Relaxed crystal structures

YCuOTe (P4/nmm), relaxed in PBE:
{"group": "P4/nmm", "origin": 2, "cell": {"a": 3.996, "c": 9.466}, "sites": [["Y", "2c", 0.25, 0.25, 0.1134], ["Cu", "2b", 0.75, 0.25, 0.5], ["O", "2a", 0.75, 0.25, 0], ["Te", "2c", 0.25, 0.25, 0.6872]]}

SrAuTeF (P4/nmm), relaxed in r2SCAN+rVV10:
{"group": "P4/nmm", "origin": 2, "cell": {"a": 4.309, "c": 9.424}, "sites": [["Sr", "2c", 0.25, 0.25, 0.1389], ["Au", "2b", 0.75, 0.25, 0.5], ["F", "2a", 0.75, 0.25, 0], ["Te", "2c", 0.25, 0.25, 0.7013]]}

SrAuTeF (Cmme), relaxed in r2SCAN+rVV10:
{"group": "Cmme", "cell": {"a": 6.12, "b": 6.14, "c": 9.877}, "sites": [["Sr", "4g", 0, 0.25, 0.1319], ["Au", "4d", 0, 0, 0.5], ["F", "4a", 0.25, 0, 0], ["Te", "4g", 0, 0.25, 0.7157]]}

AgCaTeF (P4/nmm), relaxed in r2SCAN+rVV10:
{"group": "P4/nmm", "origin": 2, "cell": {"a": 4.125, "c": 9.608}, "sites": [["Ca", "2c", 0.25, 0.25, 0.1254], ["Ag", "2b", 0.75, 0.25, 0.5], ["F", "2a", 0.75, 0.25, 0], ["Te", "2c", 0.25, 0.25, 0.7109]]}

AgLaOTe (P4/nmm), relaxed in PBE:
{"group": "P4/nmm", "origin": 2, "cell": {"a": 4.252, "c": 10.002}, "sites": [["La", "2c", 0.25, 0.25, 0.116], ["Ag", "2b", 0.75, 0.25, 0.5], ["O", "2a", 0.75, 0.25, 0], ["Te", "2c", 0.25, 0.25, 0.6985]]}
